Relaxed surfaces of ZrTe2 (R-3m)

Miller indices refer to the conventional cell with roughly a = 4.0 Å, c = 20.8 Å. A slab's termination, or an adsorbate's site, needn't be the most stable one. Unless it was free, the lattice is the bulk crystal's, which may come from another functional.

A (0001) slab (4 Te and 2 Zr atoms), relaxed in r2SCAN+D4:
6
Lattice="4.0039 0 0 -2.0019 3.4674 0 0 0 25.5884" pbc="T T F"
Te 0 0 7.496
Zr 0 2.312 9.264
Te 2.002 1.156 11.031
Te 0 2.312 14.558
Zr 2.002 1.156 16.324
Te 0 0 18.092
